Relaxed structures: CuBi with Ag on 2 of 12 Cu sites and Pb on 5 of 12 Bi sites

The cell and atoms relaxed within their starting symmetry. The learned potential PET-MAD chose the sites of any additives.

The crystal (Ag2Bi7Cu10Pb5), relaxed in r2SCAN:
24
Lattice="6.7965 -0.1087 -0.0911 2.577 8.6777 -0.042 1.1598 3.8478 9.1266" pbc="T T T"
Pb 7.034 6.402 -0.076
Bi 3.763 6.029 0.108
Cu 4.951 8.503 0.905
Cu 4.693 0.709 1.525
Cu 7.125 1.445 1.953
Bi 4.977 3.309 2.94
Bi 1.625 3.883 2.914
Cu 2.673 1.261 3.025
Pb 2.839 7.652 3.04
Bi 6.216 7.301 3.064
Cu 7.616 9.528 3.959
Cu 3.206 10.456 4.459
Cu 2.902 2.724 5.094
Bi 4.144 5.182 5.838
Pb 7.657 4.701 5.969
Pb 5.602 8.762 6.034
Bi 9.01 8.419 6.143
Ag 7.978 11.198 6.052
Cu 3.705 10.79 6.888
Cu 3.229 3.206 7.573
Cu 5.333 4.271 8.217
Bi 6.843 6.514 8.887
Ag 7.848 3.733 8.965
Pb 3.431 6.269 9.052
